Relaxed structures: R-3m CdCl2(0001) on I-42m Ag2BaGeS4(100)

4 cells of CdCl2(0001) on 1 of Ag2BaGeS4(100), with [10-10] along [010]; the film is strained by +4.2% and +2.4% in the plane and −3.2% along its normal. The learned potential PET-MAD placed the film on the substrate, for up to three pairs of terminations. DFT then relaxed up to 6 Å on each side of the interface, with the rest of the substrate held and the rest of the film rigid, and the same atoms of each slab alone.

The interface (14 Ag, 7 Ba, 16 Cd, 32 Cl, 7 Ge and 28 S atoms), relaxed in r2SCAN+rVV10:
104
Lattice="6.8125 0 0 0 8.0011 0 0 0 60.48" pbc="T T F"
S 1.235 2.613 7.535
S 5.571 5.387 7.536
Ge 6.81 4.001 8.726
Ag 3.254 2.575 8.933
Ag 3.553 5.416 8.934
Ba 0.004 7.997 8.967
S 5.453 2.768 10.062
S 1.356 5.232 10.061
S 2.095 1.252 11.036
S 4.718 6.751 11.036
Ge 3.406 0.001 12.307
Ag 6.772 1.869 12.261
Ag 0.035 6.132 12.263
Ba 3.408 4.003 12.351
S 4.7 1.251 13.606
S 2.113 6.75 13.606
S 1.293 2.75 14.426
S 5.519 5.252 14.426
Ba 0 0 15.719
Ag 3.406 2 15.719
Ge 0 4.001 15.719
Ag 3.406 6.001 15.719
S 5.519 2.75 17.012
S 1.293 5.252 17.012
S 2.113 1.251 17.832
S 4.7 6.75 17.832
Ge 3.406 0 19.125
Ag 0 2 19.125
Ba 3.406 4.001 19.125
Ag 0 6.001 19.125
S 4.7 1.251 20.419
S 2.113 6.75 20.419
S 1.293 2.75 21.238
S 5.519 5.252 21.238
Ba 0 0 22.532
Ag 3.406 2 22.532
Ge 0 4.001 22.532
Ag 3.406 6.001 22.532
S 5.519 2.75 23.825
S 1.293 5.252 23.825
S 2.113 1.251 24.644
S 4.7 6.75 24.644
Ge 3.407 0.001 25.946
Ba 3.407 4.003 25.905
Ag 0.008 1.64 25.952
Ag 6.805 6.367 25.953
S 4.717 1.243 27.226
S 2.096 6.763 27.227
S 1.345 2.727 28.179
S 5.464 5.291 28.179
Ag 3.507 2.583 29.327
Ag 3.306 5.428 29.337
Ba 0.002 0.01 29.399
Ge 6.81 4.009 29.47
S 5.54 2.657 30.667
S 1.263 5.369 30.665
Cl 0.127 7.931 33.227
Cl 3.473 1.87 33.335
Cl 3.581 5.916 33.281
Cl 0.134 3.867 33.458
Cd 1.271 5.905 34.612
Cd 4.663 3.891 34.695
Cd 4.664 7.894 34.679
Cd 1.263 1.89 34.78
Cl 5.818 5.943 36.03
Cl 2.361 7.856 36.041
Cl 5.776 1.844 36.071
Cl 2.449 3.929 36.065
Cl 1.295 1.892 38.928
Cl 4.701 3.893 38.928
Cl 1.295 5.893 38.928
Cl 4.701 7.893 38.928
Cd 5.837 1.893 40.303
Cd 2.431 3.893 40.303
Cd 5.837 5.894 40.303
Cd 2.431 7.894 40.303
Cl 3.567 1.894 41.678
Cl 0.161 3.894 41.678
Cl 3.567 5.895 41.678
Cl 0.161 7.895 41.678
Cl 5.837 1.892 44.535
Cl 2.43 3.893 44.535
Cl 5.837 5.893 44.535
Cl 2.43 7.893 44.535
Cd 3.566 1.893 45.91
Cd 0.16 3.893 45.91
Cd 3.566 5.894 45.91
Cd 0.16 7.894 45.91
Cl 1.296 1.894 47.285
Cl 4.702 3.894 47.285
Cl 1.296 5.895 47.285
Cl 4.702 7.895 47.285
Cl 3.597 1.895 50.206
Cl 0.191 3.895 50.206
Cl 3.597 5.895 50.206
Cl 0.191 7.896 50.206
Cd 1.329 1.896 51.577
Cd 4.735 3.897 51.577
Cd 1.329 5.897 51.577
Cd 4.735 7.897 51.577
Cl 5.872 1.896 52.956
Cl 2.466 3.896 52.956
Cl 5.872 5.897 52.956
Cl 2.466 7.897 52.956

The strained slab of R-3m CdCl2(0001) alone (16 Cd and 32 Cl atoms), relaxed in r2SCAN+rVV10:
48
Lattice="6.8125 0 0 0 8.0011 0 0 0 33.6" pbc="T T F"
Cl 3.521 1.902 6.952
Cl 0.115 3.902 6.952
Cl 3.521 5.903 6.952
Cl 0.115 7.903 6.952
Cd 1.255 1.903 8.33
Cd 4.661 3.903 8.33
Cd 1.255 5.904 8.33
Cd 4.661 7.904 8.33
Cl 5.799 1.903 9.7
Cl 2.393 3.904 9.7
Cl 5.799 5.904 9.7
Cl 2.393 7.904 9.7
Cl 1.29 1.903 12.62
Cl 4.697 3.903 12.62
Cl 1.29 5.903 12.62
Cl 4.697 7.903 12.62
Cd 5.833 1.904 13.995
Cd 2.426 3.904 13.995
Cd 5.833 5.904 13.995
Cd 2.426 7.904 13.995
Cl 3.562 1.905 15.37
Cl 0.156 3.905 15.37
Cl 3.562 5.905 15.37
Cl 0.156 7.905 15.37
Cl 5.832 1.903 18.227
Cl 2.426 3.903 18.227
Cl 5.832 5.903 18.227
Cl 2.426 7.903 18.227
Cd 3.562 1.904 19.602
Cd 0.155 3.904 19.602
Cd 3.562 5.904 19.602
Cd 0.155 7.904 19.602
Cl 1.291 1.905 20.977
Cl 4.698 3.905 20.977
Cl 1.291 5.905 20.977
Cl 4.698 7.905 20.977
Cl 3.592 1.905 23.899
Cl 0.186 3.906 23.899
Cl 3.592 5.906 23.899
Cl 0.186 7.906 23.899
Cd 1.324 1.907 25.269
Cd 4.73 3.907 25.269
Cd 1.324 5.907 25.269
Cd 4.73 7.907 25.269
Cl 5.867 1.907 26.648
Cl 2.461 3.907 26.648
Cl 5.867 5.907 26.648
Cl 2.461 7.907 26.648
